Relaxed structures from a DFT study of the aqueous equilibrium [CoF(H2O)5]²⁺ ⇌ [CoF(OH)(H2O)4]⁺ + H⁺

They can include metastable forms and fragments. Learned potentials proposed many of the starting structures.

A dissolved species (1 Co, 1 F, 10 H and 5 O atoms, charge +2, singlet), relaxed in B3LYP-D4 in a continuum of water:
17
pbc="F F F"
Co 0.125 0.124 0.101
F 1.082 0.856 1.448
O 1.669 -0.879 -0.427
O -0.48 -1.24 1.299
O -0.878 -0.727 -1.321
O -1.365 1.232 0.579
O 0.661 1.488 -1.142
H 1.453 -1.734 -0.844
H 2.247 -1.08 0.334
H -0.032 -1.14 2.161
H -0.278 -2.145 0.993
H -1.795 -0.957 -1.083
H -0.937 -0.17 -2.119
H -1.196 1.671 1.435
H -2.199 0.738 0.689
H 1.629 1.597 -1.184
H 0.296 2.365 -0.918

A dissolved species (1 Co, 1 F, 10 H and 5 O atoms, charge +2, singlet), relaxed in B3LYP-D4 in a continuum of water:
17
pbc="F F F"
Co 0.132 -0.115 -0.108
F 1.335 -0.291 -1.444
O -1.111 0.085 1.367
O -0.735 -1.77 -0.559
O 1.291 -1.116 1.046
O -1.06 0.772 -1.315
O 0.986 1.516 0.422
H -0.15 -2.54 -0.432
H 2.189 -1.176 0.669
H 0.425 2.308 0.315
H -1.909 -0.463 1.258
H -1.523 1.543 -0.936
H 1.39 -0.713 1.929
H -1.026 -1.802 -1.489
H -0.579 1.099 -2.099
H -1.425 0.996 1.516
H 1.77 1.666 -0.14

A dissolved species (1 Co, 1 F, 10 H and 5 O atoms, charge +2, singlet), relaxed in B3LYP-D4 in a continuum of water:
17
pbc="F F F"
Co 0.263 -0.024 -0.106
F 1.475 -0.402 -1.394
O -1.029 0.433 1.265
O -0.65 -1.657 -0.511
O 1.321 -0.989 1.179
O -0.732 0.984 -1.397
O 1.27 1.541 0.354
H -0.414 -1.972 -1.404
H 1.442 -0.51 2.021
H 0.728 2.352 0.377
H -1.176 -0.278 1.916
H -0.248 0.981 -2.245
H 0.931 -1.852 1.409
H -1.623 -1.595 -0.487
H -1.614 0.617 -1.595
H -1.911 0.677 0.931
H 1.965 1.696 -0.314

A dissolved species (1 Co, 1 F, 10 H and 5 O atoms, charge +2, singlet), relaxed in B3LYP-D4 in a continuum of water:
17
pbc="F F F"
Co -0.104 0.103 0.244
F -0.304 1.391 1.498
O -1.982 -0.273 0.351
O 1.784 0.418 0.249
O 0.067 -1.271 -1.114
O 0.154 -1.21 1.627
O -0.437 1.421 -1.103
H -2.416 0.38 0.933
H -2.436 -0.209 -0.511
H 1.987 1.289 0.639
H 2.204 0.403 -0.632
H 0.822 -1.872 -0.972
H 0.157 -0.938 -2.025
H -0.295 -2.056 1.445
H 1.096 -1.425 1.759
H 0.311 1.568 -1.713
H -0.606 2.282 -0.675

A dissolved species (1 Co, 1 F, 10 H and 5 O atoms, charge +2, singlet), relaxed in B3LYP-D4 in a continuum of water:
17
pbc="F F F"
Co -0.032 -0.128 0.115
F -0.245 -1.185 1.564
O 1.507 -1.157 -0.389
O 0.272 1.009 -1.425
O -1.612 0.866 0.563
O 1 1.093 1.172
O -1.098 -1.343 -0.919
H 2.32 -0.626 -0.49
H 1.703 -1.813 0.307
H 0.399 0.504 -2.25
H -0.455 1.633 -1.605
H -2.149 0.379 1.217
H -1.391 1.718 0.985
H 1.827 1.396 0.753
H 1.253 0.685 2.021
H -1.917 -0.943 -1.266
H -1.382 -2.089 -0.356

A dissolved species (1 Co, 1 F, 10 H and 5 O atoms, charge +2, singlet), relaxed in B3LYP-D4 in a continuum of water:
17
pbc="F F F"
Co 0.034 0.269 -0.025
F 0.577 1.904 -0.57
O -1.09 1.078 1.311
O -1.451 0.367 -1.232
O 1.451 0.251 1.263
O -0.467 -1.515 0.546
O 1.124 -0.503 -1.397
H -2.032 0.847 1.215
H -0.839 0.83 2.221
H -1.505 -0.389 -1.847
H -1.375 1.165 -1.788
H 2.148 0.89 1.021
H 1.89 -0.615 1.356
H -1.298 -1.552 1.054
H -0.576 -2.147 -0.189
H 1.582 0.21 -1.881
H 1.827 -1.09 -1.057

A dissolved species (1 Co, 1 F, 10 H and 5 O atoms, charge +2, singlet), relaxed in B3LYP-D4 in a continuum of water:
17
pbc="F F F"
Co -0.009 0.094 -0.266
F 0.498 0.14 -2.001
O -0.082 2.011 -0.253
O -0.047 -1.817 -0.349
O -1.856 0.107 -0.803
O 1.839 0.152 0.232
O -0.517 0.091 1.605
H -2.279 -0.767 -0.711
H 0.151 -0.276 2.213
H 0.448 2.41 0.463
H 2.388 0.201 -0.574
H 0.47 -2.136 -1.113
H -1.341 -0.399 1.788
H 2.148 -0.637 0.717
H -2.406 0.733 -0.297
H 0.281 2.363 -1.088
H 0.313 -2.268 0.438

A dissolved species (1 Co, 1 F, 10 H and 5 O atoms, charge +2, singlet), relaxed in B3LYP-D4 in a continuum of water:
17
pbc="F F F"
Co 0.125 -0.109 -0.294
F 0.895 -0.489 -1.884
O -1.52 0.264 -1.216
O -0.744 0.26 1.4
O -0.358 -1.952 -0.109
O 0.629 1.722 -0.518
O 1.799 -0.504 0.567
H 2.084 0.156 1.226
H 1.309 1.796 -1.214
H -1.25 -2.1 0.256
H -2.315 -0.073 -0.763
H -1.3 1.061 1.387
H -0.139 0.363 2.157
H -1.662 1.223 -1.33
H -0.332 -2.4 -0.976
H 1.001 2.144 0.279
H 1.778 -1.361 1.032

A dissolved species (1 Co, 1 F, 10 H and 5 O atoms, charge +2, quintet), relaxed in B3LYP-D4 in a continuum of water:
17
pbc="F F F"
Co -0.506 -0.253 -0.125
F -2.175 -0.848 -0.287
O 0.182 -1.943 0.78
O -0.891 1.549 -0.992
O 0.106 -0.993 -1.926
O -0.969 0.511 1.754
O 1.413 0.485 0.16
H 0.962 -2.381 0.396
H 0.34 -1.887 1.74
H -0.356 1.807 -1.764
H -0.904 2.317 -0.393
H 0.847 -1.624 -1.902
H 0.32 -0.346 -2.621
H -1.571 1.276 1.738
H -0.203 0.787 2.287
H 1.487 1.451 0.261
H 1.917 0.092 0.895

A dissolved species (1 Co, 1 F, 10 H and 5 O atoms, charge +2, quintet), relaxed in B3LYP-D4 in a continuum of water:
17
pbc="F F F"
Co 0.439 -0.253 -0.29
F 1.71 -1.099 -1.202
O 1.743 0.779 0.89
O -1.102 -1.095 -1.326
O 0.48 1.331 -1.624
O 0.316 -1.714 1.135
O -1.038 0.812 0.71
H 0.06 2.146 -1.296
H -0.467 -2.292 1.112
H -1.662 -0.478 -1.832
H 1.712 0.621 1.85
H -0.822 1.079 1.621
H 1.771 1.745 0.768
H 0.414 -1.426 2.06
H 0.065 1.145 -2.484
H -1.911 0.383 0.75
H -1.709 -1.683 -0.843

A dissolved species (1 Co, 1 F, 10 H and 5 O atoms, charge +2, quintet), relaxed in B3LYP-D4 in a continuum of water:
17
pbc="F F F"
Co -0.457 0.155 -0.327
F -1.918 0.565 -1.258
O 0.346 -0.847 -1.951
O -1.083 1.155 1.345
O 1.282 -0.376 0.678
O -1.206 -1.596 0.399
O 0.578 1.811 -0.906
H 1.154 -0.924 1.473
H -1.338 -1.671 1.361
H -0.076 -1.699 -2.156
H 0.81 2.47 -0.227
H -0.438 1.759 1.752
H 1.299 -1.033 -1.879
H 1.861 0.36 0.945
H -0.746 -2.408 0.119
H 1.38 1.665 -1.438
H -1.445 0.614 2.07

A dissolved species (1 Co, 1 F, 10 H and 5 O atoms, charge +2, quintet), relaxed in B3LYP-D4 in a continuum of water:
17
pbc="F F F"
Co 0.225 0.505 -0.167
F 0.917 2.023 -0.784
O 0.475 0.988 1.797
O 2.117 -0.358 -0.132
O -0.11 -0.271 -2.022
O -0.426 -1.33 0.548
O -1.692 1.206 -0.101
H -0.314 1.058 2.363
H 2.538 -0.436 -1.006
H 0.371 -1.089 -2.24
H -0.848 -1.313 1.426
H -2.1 1.285 0.779
H -2.346 0.755 -0.664
H 1.126 0.46 2.292
H -1.033 -0.409 -2.303
H 2.13 -1.253 0.25
H -1.03 -1.821 -0.038

A dissolved species (1 Co, 1 F, 10 H and 5 O atoms, charge +2, quintet), relaxed in B3LYP-D4 in a continuum of water:
17
pbc="F F F"
Co -0.587 -0.005 -0.102
F -2.356 -0.101 -0.279
O -0.577 -1.46 1.35
O -0.655 1.441 1.335
O -0.411 1.432 -1.556
O 1.486 0.096 0.094
O -0.204 -1.432 -1.511
H 0.01 -2.22 1.189
H -0.387 -1.163 2.258
H -0.303 1.221 2.215
H -0.295 2.317 1.107
H -0.185 2.332 -1.258
H 0.208 1.228 -2.28
H 1.947 -0.758 0.006
H 1.806 0.49 0.925
H 0.193 -2.267 -1.205
H 0.311 -1.153 -2.289

A dissolved species (1 Co, 1 F, 10 H and 5 O atoms, charge +2, quintet), relaxed in B3LYP-D4 in a continuum of water:
17
pbc="F F F"
Co 0.224 0.361 0.414
F 0.981 1.522 1.531
O -1.259 1.642 -0.159
O -1.007 -0.396 1.871
O 1.412 0.982 -1.15
O -0.669 -0.981 -0.901
O 1.56 -1.13 0.794
H 2.194 -1.354 0.09
H -1.963 -0.253 1.755
H 1 1.598 -1.781
H -2.176 1.367 0.018
H -0.092 -1.696 -1.224
H -0.901 -1.343 2.071
H -1.243 1.964 -1.078
H 1.805 0.271 -1.687
H 1.206 -1.975 1.126
H -1.071 -0.58 -1.692

A dissolved species (1 Co, 1 F, 10 H and 5 O atoms, charge +2, quintet), relaxed in B3LYP-D4 in a continuum of water:
17
pbc="F F F"
Co -0.23 0.49 0.203
F -0.952 1.949 0.919
O 0.178 1.381 -1.587
O -1.991 -0.206 -0.561
O -0.478 -0.661 1.869
O 1.648 1.083 0.864
O 0.757 -1.152 -0.592
H -0.253 1.026 -2.385
H 1.119 1.494 -1.807
H -2.387 -0.983 -0.129
H -2.014 -0.385 -1.517
H -1.072 -1.43 1.81
H 0.335 -0.972 2.304
H 2.377 0.528 0.537
H 1.746 1.106 1.833
H 0.693 -1.256 -1.558
H 0.523 -2.014 -0.205

A dissolved species with 12 outer waters (1 Co, 1 F, 34 H and 17 O atoms, charge +2, singlet), relaxed in B3LYP-D4 in a continuum of water:
53
pbc="F F F"
Co -0.699 -0.549 0.128
F 0.443 -1.003 -1.266
O -1.977 -0.111 1.486
O -1.472 -2.305 0.118
O 0.561 -1.164 1.439
O -1.97 0.038 -1.196
O 0.06 1.191 0.305
H -0.797 -3.047 0.214
H 1.467 -1.326 1.049
H -0.421 1.948 -0.133
H -2.214 -0.911 1.984
H -2.659 0.636 -0.8
H 0.732 -0.482 2.152
H -1.982 -2.483 -0.721
H -1.535 0.592 -1.925
H -1.707 0.599 2.167
H 1.029 1.22 0.05
O 1.186 0.647 3.308
H 1.573 0.305 4.128
H 1.842 1.301 2.94
O -0.962 1.645 -3.013
H -1.003 2.419 -2.414
H -0.003 1.435 -3.091
O 3.055 -1.45 0.492
H 2.963 -2.147 -0.198
H 3.727 -1.761 1.117
O 0.224 -4.317 0.306
H 0.622 -4.382 1.187
H 0.959 -4.042 -0.292
O 1.667 0.759 -2.852
H 2.111 0.355 -3.613
H 1.262 0.015 -2.347
O -3.704 1.89 -0.252
H -4.501 2.079 -0.772
H -4.011 1.769 0.661
O -2.943 -2.461 -2.108
H -2.802 -1.495 -2.154
H -2.501 -2.819 -2.894
O -1.333 3.209 -0.741
H -2.251 2.939 -0.51
H -1.203 4.098 -0.377
O 2.025 -3.126 -1.379
H 2.301 -3.413 -2.263
H 1.399 -2.376 -1.507
O 2.899 2.41 2.187
H 2.869 2.147 1.241
H 2.547 3.313 2.211
O 2.657 1.186 -0.285
H 2.906 0.261 -0.052
H 2.582 1.195 -1.263
O -1.327 1.639 3.266
H -1.318 2.536 2.896
H -0.374 1.393 3.385

A dissolved species (1 Co, 1 F, 9 H and 5 O atoms, charge +1, singlet), relaxed in B3LYP-D4 in a continuum of water:
16
pbc="F F F"
Co -0.125 0.015 -0.087
F -1.02 -0.302 -1.643
O 0.896 0.362 1.541
O -1.497 1.006 0.626
O 1.385 -1.088 -0.768
O -0.871 -1.586 0.695
O 0.659 1.6 -0.865
H -1.184 -2.187 -0.006
H 0.354 0.865 2.175
H 0.203 2.378 -0.492
H 1.203 -1.36 -1.685
H -2.179 1.059 -0.063
H 1.159 -0.451 2.007
H -1.672 -1.322 1.186
H 2.232 -0.608 -0.802
H 0.456 1.619 -1.819

A dissolved species (1 Co, 1 F, 9 H and 5 O atoms, charge +1, singlet), relaxed in B3LYP-D4 in a continuum of water:
16
pbc="F F F"
Co -0.142 -0.048 -0.038
F -1.77 -0.742 0.403
O 0.342 -0.002 1.893
O -0.533 -0.011 -1.832
O 0.571 -1.837 -0.198
O 1.634 0.648 -0.461
O -0.819 1.753 0.142
H 1.154 -0.496 2.101
H -0.36 -0.416 2.426
H -1.413 -0.408 -1.923
H -0.078 -2.47 0.163
H 0.635 -2.052 -1.147
H 1.785 1.536 -0.091
H 1.735 0.746 -1.425
H -1.599 1.774 0.727
H -1.144 2.025 -0.737

A dissolved species (1 Co, 1 F, 9 H and 5 O atoms, charge +1, singlet), relaxed in B3LYP-D4 in a continuum of water:
16
pbc="F F F"
Co 0.205 -0.004 -0.146
F 1.875 0.348 -0.788
O 0.942 -1.383 0.996
O -0.127 -1.251 -1.452
O 0.487 1.364 1.274
O -0.516 1.389 -1.275
O -1.571 -0.353 0.59
H 0.927 -2.217 0.491
H 0.396 -1.547 1.787
H 0.663 -1.26 -2.016
H 0.103 1.131 2.137
H 1.437 1.499 1.435
H -0.849 0.964 -2.087
H 0.203 1.979 -1.567
H -2.006 -1.072 0.099
H -2.169 0.413 0.521

A dissolved species (1 Co, 1 F, 9 H and 5 O atoms, charge +1, singlet), relaxed in B3LYP-D4 in a continuum of water:
16
pbc="F F F"
Co 0.285 0.159 0.096
F 1.548 1.476 0.216
O 0.961 -0.224 -1.67
O -0.972 1.502 -0.67
O 1.387 -1.057 0.934
O -0.388 0.633 1.848
O -1.076 -1.215 -0.162
H -1.121 1.376 -1.623
H -1.985 -0.865 -0.163
H 1.394 -1.885 0.427
H 1.819 0.23 -1.767
H -1.356 0.547 1.93
H -0.011 -0.005 2.482
H -1.05 -1.889 0.541
H -0.573 2.387 -0.589
H 1.136 -1.168 -1.83

A dissolved species (1 Co, 1 F, 9 H and 5 O atoms, charge +1, singlet), relaxed in B3LYP-D4 in a continuum of water:
16
pbc="F F F"
Co 0.046 0.136 -0.052
F 0.56 1.259 -1.446
O -1.662 -0.096 -0.921
O 1.73 0.445 0.842
O -0.408 -1.008 1.334
O -0.708 1.658 0.868
O 0.816 -1.362 -0.99
H -1.363 -0.951 1.488
H 1.787 -0.141 1.62
H -1.64 0.381 -1.771
H -0.648 1.56 1.836
H 0.442 -2.195 -0.648
H -0.213 2.467 0.647
H 2.492 0.219 0.279
H -1.864 -1.024 -1.139
H 0.635 -1.348 -1.947

A dissolved species (1 Co, 1 F, 9 H and 5 O atoms, charge +1, singlet), relaxed in B3LYP-D4 in a continuum of water:
16
pbc="F F F"
Co -0.163 -0.209 -0.332
F -0.67 -0.806 -1.983
O -1.213 1.388 -0.636
O 0.872 -1.826 -0.096
O 1.426 0.613 -1.201
O -1.628 -1.031 0.423
O 0.478 0.497 1.376
H -2.107 1.223 -0.282
H 1.707 -1.706 0.392
H 1.304 0.596 -2.166
H -1.599 -0.882 1.381
H -0.172 1.054 1.841
H 0.739 -0.188 2.017
H -0.89 2.191 -0.188
H 1.573 1.547 -0.968
H 0.342 -2.459 0.423

A dissolved species (1 Co, 1 F, 9 H and 5 O atoms, charge +1, singlet), relaxed in B3LYP-D4 in a continuum of water:
16
pbc="F F F"
Co -0.166 -0.101 -0.079
F -0.749 -1.857 -0.278
O 0.969 -0.327 -1.625
O 0.354 1.667 0.132
O -1.581 0.534 -1.236
O 1.242 -0.751 1.063
O -1.371 0.115 1.415
H -1.651 0.008 -2.053
H -1.069 0.852 1.976
H 1.532 -1.119 -1.556
H 1.333 -0.249 1.893
H 1.309 1.705 0.297
H -1.402 -0.673 1.987
H 1.043 -1.671 1.32
H -1.37 1.442 -1.521
H 1.576 0.427 -1.734

A dissolved species (1 Co, 1 F, 9 H and 5 O atoms, charge +1, quintet), relaxed in B3LYP-D4 in a continuum of water:
16
pbc="F F F"
Co -0.063 -0.137 -0.06
F -0.342 -0.516 1.729
O 1.971 -0.716 0.245
O 0.272 1.878 0.653
O 0.227 0.457 -1.736
O -2.174 0.201 -0.172
O -0.429 -2.096 -0.679
H 2.592 -0.244 -0.336
H 2.278 -0.54 1.151
H 1.121 2.253 0.364
H 0.313 1.87 1.624
H 0.36 1.4 -1.93
H -2.409 0.95 -0.746
H -2.551 0.414 0.698
H -1.332 -2.414 -0.509
H 0.167 -2.762 -0.296

A dissolved species (1 Co, 1 F, 7 H and 4 O atoms, charge +1, quintet), relaxed in B3LYP-D4 in a continuum of water:
13
pbc="F F F"
Co -0.437 0.016 0.147
F -0.927 -0.301 1.868
O -1.211 0.449 -1.386
O -0.658 -2.068 -0.161
O 1.544 -0.167 -0.076
O -0.167 2.036 0.734
H -2.172 0.59 -1.464
H -0.25 -2.403 -0.978
H -0.294 -2.613 0.556
H 2.061 0.631 -0.284
H 1.886 -0.89 -0.631
H 0.297 2.145 1.581
H 0.328 2.576 0.095

A dissolved species (1 Co, 1 F, 9 H and 5 O atoms, charge +1, quintet), relaxed in B3LYP-D4 in a continuum of water:
16
pbc="F F F"
Co -0.141 -0.079 -0.011
F -0.205 0.739 -1.669
O 0.081 -0.712 1.662
O 1.368 1.413 0.411
O -1.627 -1.469 -0.471
O 1.267 -1.442 -0.864
O -1.708 1.261 0.565
H -2.485 -1.085 -0.717
H 0.688 -0.291 2.294
H -1.723 2.061 0.013
H 2.205 1.035 0.73
H 1.935 -1.749 -0.228
H 1.593 1.877 -0.413
H -1.619 1.579 1.479
H 1.768 -1.047 -1.597
H -1.397 -2.091 -1.183

A dissolved species (1 Co, 1 F, 9 H and 5 O atoms, charge +1, quintet), relaxed in B3LYP-D4 in a continuum of water:
16
pbc="F F F"
Co 0.049 0.021 0.042
F 0.995 -1.397 0.753
O -0.965 1.359 -0.629
O -1.744 -0.944 0.695
O 1.837 0.979 -0.551
O 0.282 0.981 1.941
O 0.089 -1.04 -1.813
H -0.519 2.08 -1.104
H -2.496 -0.791 0.098
H -1.649 -1.91 0.747
H 2.425 1.187 0.195
H 2.374 0.452 -1.168
H 0.349 0.35 2.677
H -0.463 1.563 2.166
H 0.137 -2.003 -1.69
H -0.702 -0.886 -2.357

A dissolved species (1 Co, 1 F, 9 H and 5 O atoms, charge +1, quintet), relaxed in B3LYP-D4 in a continuum of water:
16
pbc="F F F"
Co -0.023 -0.155 -0.029
F 1.724 -0.338 0.548
O -1.678 0.247 -0.618
O 0.465 1.949 -0.128
O -0.576 -0.06 2.033
O 0.732 -0.478 -2.008
O -0.411 -2.204 0.057
H 0.126 0.316 2.591
H -1.923 1.146 -0.893
H -0.175 2.519 0.33
H 0.11 -2.742 -0.562
H 1.675 -0.254 -2.084
H -1.358 0.497 2.19
H 1.315 2.104 0.318
H 0.283 0.061 -2.679
H -0.286 -2.608 0.933

A dissolved species (1 Co, 1 F, 7 H and 4 O atoms, charge +1, quintet), relaxed in B3LYP-D4 in a continuum of water:
13
pbc="F F F"
Co 0.463 -0.002 -0.008
F 1.475 0.282 1.475
O 0.51 2.099 -0.288
O 0.725 -0.369 -1.72
O 0.446 -2.041 0.571
O -1.491 0.114 0.419
H -0.141 2.434 -0.928
H 0.358 2.607 0.527
H 1.614 -0.515 -2.092
H 0.314 -2.177 1.525
H -0.236 -2.58 0.134
H -2.01 0.842 0.035
H -2.028 -0.695 0.351

A dissolved species (1 Co, 1 F, 9 H and 5 O atoms, charge +1, quintet), relaxed in B3LYP-D4 in a continuum of water:
16
pbc="F F F"
Co -0.069 -0.078 -0.08
F -0.679 -0.499 -1.771
O 0.649 0.344 1.526
O 1.894 0.077 -0.916
O -0.548 1.953 -0.54
O 0.16 -2.184 0.225
O -2.018 -0.279 0.698
H 0.081 2.594 -0.168
H 0.059 0.397 2.298
H -2.109 -0.972 1.374
H 2.433 0.771 -0.499
H 0.236 -2.667 -0.615
H 1.876 0.3 -1.862
H -0.554 2.121 -1.498
H 0.96 -2.411 0.727
H -2.37 0.532 1.101

A dissolved species (1 Co, 1 F, 9 H and 5 O atoms, charge +1, quintet), relaxed in B3LYP-D4 in a continuum of water:
16
pbc="F F F"
Co -0.014 0.064 0.053
F 1.718 -0.138 0.662
O -1.69 0.349 -0.557
O 0.341 2.168 -0.032
O -0.584 0.275 2.105
O 0.773 -0.26 -1.909
O -0.339 -2.026 0.181
H -1.434 -0.146 2.317
H -2.238 -0.423 -0.78
H 1.29 2.372 0.024
H 0.247 -2.534 -0.405
H 1.71 -0.01 -1.978
H 0.062 -0.124 2.712
H 0.039 2.574 -0.863
H 0.317 0.249 -2.6
H -0.197 -2.389 1.071

A dissolved species with 12 outer waters (1 Co, 1 F, 33 H and 17 O atoms, charge +1, singlet), relaxed in B3LYP-D4 in a continuum of water:
52
pbc="F F F"
Co 0.071 0.562 -0.187
F -1.263 -0.742 -0.082
O 0.351 0.541 1.741
O -0.176 0.73 -2.044
O 1.416 -0.78 -0.471
O 1.476 1.895 -0.294
O -1.226 1.948 0.173
H 1.211 0.157 2.069
H -0.375 0.115 2.28
H -0.566 -0.086 -2.39
H 1.465 -1.456 0.256
H 1.261 -1.328 -1.308
H 1.113 2.814 -0.486
H 2.024 1.692 -1.086
H -2.008 1.615 0.71
H -1.57 2.362 -0.654
O 2.551 -0.585 2.771
H 3.381 -0.293 2.364
H 2.364 -1.465 2.372
O 2.389 -0.993 -4.541
H 1.912 -0.805 -5.363
H 2.406 -0.134 -4.052
O 0.605 4.29 -1.028
H -0.194 4.033 -1.542
H 0.274 4.844 -0.305
O -1.063 -0.428 5.886
H -1.529 -1.083 6.43
H -0.123 -0.581 6.075
O -3.199 1.072 1.696
H -2.716 0.492 2.335
H -3.586 1.78 2.232
O -1.702 -2.311 -2.23
H -1.65 -1.726 -1.441
H -2.338 -1.884 -2.823
O 1.054 -2.338 -2.538
H 1.43 -1.905 -3.341
H 0.075 -2.346 -2.64
O -1.142 -2.765 1.628
H -1.71 -3.505 1.369
H -1.241 -2.08 0.923
O 1.557 -2.737 1.407
H 1.953 -3.557 1.077
H 0.594 -2.922 1.542
O 2.236 1.242 -2.933
H 2.234 2.077 -3.425
H 1.272 1.048 -2.725
O -1.468 2.99 -2.316
H -2.219 3.036 -2.925
H -1.035 2.094 -2.433
O -1.601 -0.554 3.203
H -1.557 -1.482 2.887
H -1.418 -0.56 4.174

A dissolved species with 12 outer waters (1 Co, 1 F, 33 H and 17 O atoms, charge +1, quintet), relaxed in B3LYP-D4 in a continuum of water:
52
pbc="F F F"
Co -0.363 -0.015 -0.368
F -0.162 -0.901 1.342
O 1.717 -0.392 -0.572
O -0.124 1.827 0.636
O -0.495 0.865 -1.933
O -2.432 0.108 0.023
O -0.687 -1.926 -1.205
H 2.072 -0.257 -1.49
H 2.319 0.079 0.06
H 0.722 2.304 0.45
H -0.264 1.845 1.615
H 0.235 1.495 -2.205
H -2.833 0.798 -0.56
H -2.665 0.336 0.956
H -1.518 -2.367 -0.87
H 0.06 -2.524 -0.942
O 0.247 -1.614 -3.858
H -0.179 -1.755 -2.984
H 0.395 -2.504 -4.212
O 2.463 -0.185 -3.156
H 1.72 -0.742 -3.507
H 3.284 -0.617 -3.436
O -2.95 0.381 2.706
H -2.82 -0.592 2.806
H -3.847 0.569 3.023
O -0.708 1.849 3.305
H -0.929 2.716 3.677
H -1.563 1.361 3.224
O -2.801 -3.195 -0.139
H -3.658 -2.831 -0.411
H -2.692 -2.92 0.802
O 2.256 2.995 -0.004
H 2.509 3.869 0.329
H 2.794 2.335 0.499
O 1.583 2.412 -2.643
H 1.929 2.652 -1.754
H 2.086 1.615 -2.911
O -2.177 -2.226 2.384
H -1.912 -2.843 3.084
H -1.341 -1.82 2.044
O 1.494 0.081 3.193
H 0.9 0.812 3.457
H 0.939 -0.398 2.535
O 3.241 0.85 1.297
H 2.686 0.612 2.091
H 4.142 0.546 1.482
O 1.596 -3.159 -0.413
H 1.89 -2.221 -0.403
H 2.103 -3.577 -1.126
O -3.064 1.842 -1.99
H -2.114 1.64 -2.16
H -3.085 2.785 -1.767
